Relaxed surfaces of Tc2COs3 (P-3m1)

Miller indices refer to the conventional cell with roughly a = 2.8 Å, c = 22.7 Å. A slab's termination, or an adsorbate's site, needn't be the most stable one. Unless it was free, the lattice is the bulk crystal's, which may come from another functional.

A (0001) slab (2 C, 6 Os and 4 Tc atoms), relaxed in r2SCAN with the first 7 atoms held:
12
Lattice="2.7786 0 0 -1.3893 2.4064 0 0 0 34.9487" pbc="T T F"
Os 0 1.604 11.497
Os 1.389 0.802 13.638
Os 0 1.604 15.797
Tc 1.389 0.802 17.931
C 0 1.604 19.305
Tc 1.389 0.802 20.696
Tc 0 1.604 22.83
Os 0 1.604 7.3
Os 1.389 0.802 9.354
C 1.389 0.802 24.206
Tc 0 1.604 25.598
Os 1.389 0.802 27.639

A (10-10) slab (10 C, 30 Os and 20 Tc atoms), relaxed in r2SCAN:
60
Lattice="2.7786 0 0 0 22.6681 0 0 0 24.8675" pbc="T T F"
Tc 1.389 1.094 7.203
Tc 1.389 3.954 7.244
C 1.389 20.217 7.288
Os 1.389 8.127 7.44
Os 1.389 12.376 7.423
Os 1.389 16.623 7.421
C 0 2.506 7.806
Tc 0 18.887 7.919
Tc 0 21.597 7.908
Os 0 5.991 8.102
Os 0 10.255 8.115
Os 0 14.515 8.097
Tc 0 1.075 9.519
Tc 0 3.804 9.572
Os 0 16.736 9.623
C 0 20.222 9.574
Os 0 8.111 9.703
Os 0 12.412 9.683
C 1.389 2.432 10.393
Os 1.389 5.927 10.443
Os 1.389 14.56 10.436
Tc 1.389 18.87 10.398
Tc 1.389 21.617 10.373
Os 1.389 10.259 10.452
Tc 1.389 1.056 12.028
Tc 1.389 3.799 12.036
Os 1.389 12.41 12.044
Os 1.389 16.741 12.032
C 1.389 20.235 12.016
Os 1.389 8.101 12.056
Os 0 5.927 12.835
Os 0 10.258 12.823
Os 0 14.567 12.811
Tc 0 18.869 12.832
Tc 0 21.612 12.84
C 0 2.433 12.851
Os 0 8.109 14.431
Os 0 12.409 14.416
Os 0 16.741 14.425
Tc 0 1.051 14.495
Tc 0 3.798 14.47
C 0 20.237 14.475
Os 1.389 5.933 15.244
Os 1.389 10.257 15.185
Os 1.389 14.557 15.165
C 1.389 2.446 15.293
Tc 1.389 18.864 15.296
Tc 1.389 21.593 15.348
Os 1.389 8.153 16.771
Os 1.389 12.413 16.752
Os 1.389 16.677 16.765
Tc 1.389 3.781 16.949
Tc 1.389 1.072 16.96
C 1.389 20.162 17.062
Os 0 6.045 17.447
Os 0 10.292 17.445
Os 0 14.541 17.427
C 0 2.451 17.58
Tc 0 18.715 17.623
Tc 0 21.574 17.665

A (10-11) slab (10 C, 30 Os and 20 Tc atoms), relaxed in r2SCAN with the first 23 atoms held:
60
Lattice="2.7786 0 0 1.3893 22.7955 0 0 0 26.5227" pbc="T T F"
Os 1.389 7.487 11.1
C 2.779 1.766 11.3
Os 1.389 11.741 11.552
Os 2.779 5.255 11.67
Os 1.389 16.016 12.006
Os 2.779 9.531 12.124
C 1.389 19.505 12.376
Os 2.779 13.784 12.575
Tc 2.779 0.214 12.748
Tc 2.779 2.963 13.04
Tc 2.779 18.054 13.029
Tc 2.779 20.803 13.321
Os 2.779 7.233 13.493
C 1.389 1.512 13.693
Os 2.779 11.487 13.945
Os 1.389 5.001 14.063
Os 2.779 15.762 14.399
Os 1.389 9.277 14.517
C 2.779 19.251 14.769
Os 1.389 13.53 14.968
Tc 2.779 22.756 15.141
Tc 1.389 2.709 15.433
Tc 1.389 17.8 15.422
Os 1.389 16.409 7.416
C 1.39 20.003 7.675
Tc 2.779 0.749 7.965
Os 2.778 14.277 7.967
Tc 2.779 18.609 8.153
Tc 2.779 3.576 8.283
Tc 2.779 21.309 8.434
C 1.39 2.08 8.725
Os 2.779 7.712 8.892
Os 1.39 5.509 9.332
Os 2.779 11.969 9.281
Os 2.779 16.244 9.62
Os 1.389 9.784 9.775
C 2.779 19.766 9.943
Os 1.389 14.024 10.222
Tc 1.389 0.494 10.268
Tc 1.39 3.208 10.597
Tc 1.389 18.326 10.612
Tc 1.389 21.072 10.881
Tc 1.389 20.528 15.778
Os 1.39 6.986 15.866
C 2.779 1.26 16.101
Os 1.389 11.261 16.299
Os 2.778 4.727 16.453
Os 1.39 15.503 16.734
Os 2.778 9.054 16.853
Os 2.779 13.312 17.24
C 1.389 18.948 17.312
Tc 1.39 22.513 17.606
Tc 2.779 17.47 17.753
Tc 2.779 2.411 17.892
Tc 2.778 20.28 18.083
Os 2.778 6.784 18.201
C 1.389 1.012 18.372
Os 2.778 10.959 18.537
Os 1.389 4.608 18.651
Os 1.389 8.83 19.124

A (01-11) slab (10 C, 30 Os and 20 Tc atoms), relaxed in r2SCAN with the first 23 atoms held:
60
Lattice="2.7786 0 0 -1.3893 22.7955 0 0 0 26.523" pbc="T T F"
Os 1.389 12.926 11.101
Tc 0 19.409 11.219
Os 1.389 8.673 11.553
Os 0 15.139 11.673
Tc 1.389 4.403 12.006
Os 0 10.885 12.124
Tc 1.389 1.654 12.298
Os 0 6.61 12.578
C 0 20.945 12.67
C 0 3.121 12.949
Os 0 17.456 13.04
Tc 1.389 22.412 13.321
Os 0 13.18 13.494
Tc 1.389 19.663 13.612
Os 0 8.927 13.945
Os 1.389 15.393 14.066
Tc 0 4.657 14.399
Os 1.389 11.139 14.517
Tc 0 1.908 14.691
Os 1.389 6.864 14.971
C 1.389 21.199 15.063
C 1.389 3.375 15.341
Os 1.389 17.71 15.433
Tc 1.389 4.05 7.252
Tc 1.389 1.175 7.507
C 0 2.635 7.896
Os 0 6.139 7.959
C 0 20.449 7.974
Tc 1.39 21.881 8.445
Os 0 16.899 8.457
Tc 1.389 19.19 8.743
Os 0 12.688 8.882
Os 0 8.449 9.293
Os 1.389 14.882 9.342
Tc 0 4.165 9.551
Tc 0 1.426 9.802
Os 1.389 10.626 9.771
Os 1.39 6.343 10.221
C 1.39 20.684 10.253
C 1.389 2.858 10.514
Os 1.39 17.218 10.65
Tc 0 22.161 10.879
Tc 0 22.661 15.787
Os 1.389 13.426 15.871
Tc 0 19.935 16.051
Os 1.39 9.166 16.288
Os 0 15.642 16.411
Tc 1.39 4.876 16.866
Os 0 11.36 16.857
Tc 1.389 2.182 17.148
Os 0 7.143 17.238
C 0 3.599 17.63
C 0 21.435 17.643
Os 0 17.924 17.764
Tc 0 0.103 18.099
Os 0 13.662 18.198
Tc 1.389 20.053 18.37
Os -0.001 9.463 18.541
Os 1.389 15.857 18.649
Os 1.389 11.608 19.115
